Relaxed surfaces of BiNi2Te3 (P-3m1)

Miller indices refer to the conventional cell with roughly a = 7.8 Å, c = 5.4 Å. A slab's termination, or an adsorbate's site, needn't be the most stable one. Unless it was free, the lattice is the bulk crystal's, which may come from another functional.

A (0001) slab (4 Bi, 8 Ni and 12 Te atoms), relaxed in r2SCAN+rVV10:
24
Lattice="7.7185 0 0 -3.8592 6.6844 0 0 0 22.8324" pbc="T T F"
Bi 3.859 2.228 7.297
Te 0 2.279 7.442
Te -1.886 5.545 7.442
Te 1.886 5.545 7.442
Ni 0 0 8.7
Ni -1.921 3.347 8.723
Ni 1.921 3.347 8.723
Ni 0 6.674 8.723
Te 1.974 1.14 9.94
Te 5.744 1.14 9.94
Te 3.859 4.405 9.94
Bi 0 4.456 10.224
Bi 3.859 2.228 12.608
Te 0 2.28 12.893
Te -1.885 5.545 12.893
Te 1.885 5.545 12.893
Ni 0 0 14.132
Ni 3.859 0.01 14.11
Ni 1.939 3.337 14.11
Ni 5.78 3.337 14.11
Te 1.973 1.139 15.39
Te 5.745 1.139 15.39
Te 3.859 4.406 15.39
Bi 0 4.456 15.535

A (10-12) slab (10 Bi, 20 Ni and 30 Te atoms), relaxed in r2SCAN+rVV10 with the first 22 atoms held:
60
Lattice="7.7185 0 0 0 14.4069 0 0 0 27.3915" pbc="T T F"
Ni 1.93 7.104 11.709
Ni 5.789 7.104 11.709
Te 1.984 2.47 12.213
Te 5.734 2.47 12.213
Te 3.859 8.549 12.487
Bi 0 8.698 12.687
Ni 0 4.003 12.955
Ni 3.859 4.003 12.955
Bi 0 13.715 13.223
Te 3.859 13.863 13.423
Te 1.984 5.535 13.697
Te 5.734 5.535 13.697
Ni 1.93 0.901 14.201
Ni 5.789 0.901 14.201
Te 1.875 10.674 14.704
Te 5.843 10.674 14.704
Te 0 2.346 14.978
Bi 3.859 2.495 15.179
Ni 0 12.207 15.446
Ni 3.859 12.207 15.446
Bi 3.859 7.512 15.714
Te 0 7.66 15.915
Te 1.933 0.636 7.358
Te 5.786 0.636 7.358
Ni 3.859 2.076 8.137
Ni 0 2.021 8.325
Bi 0 11.773 8.35
Te 3.859 11.866 8.448
Te 1.95 3.62 8.61
Te 5.769 3.62 8.61
Ni 1.94 13.337 9.283
Ni 5.778 13.337 9.283
Te 1.901 8.635 9.695
Te 5.818 8.635 9.695
Te 0 0.272 10.151
Bi 3.859 0.534 10.218
Ni 3.859 10.175 10.449
Ni 0 10.172 10.459
Bi 3.859 5.423 10.699
Te 0 5.654 10.926
Te 1.895 11.686 11.172
Te 5.823 11.686 11.172
Te 1.874 13.74 16.232
Te 5.844 13.74 16.232
Ni 1.932 9.095 16.68
Ni 5.787 9.095 16.68
Te 1.969 4.581 17.032
Te 5.749 4.581 17.032
Te 3.859 10.584 17.462
Bi 0 10.679 17.59
Ni 0 6.014 17.871
Ni 3.859 5.969 17.913
Bi 0 1.459 18.066
Te 1.964 7.511 18.678
Te 5.754 7.511 18.678
Te 3.859 1.52 18.78
Ni 1.888 3.026 18.909
Ni 5.83 3.026 18.909
Te 0 4.337 19.884
Bi 3.859 4.313 20.072
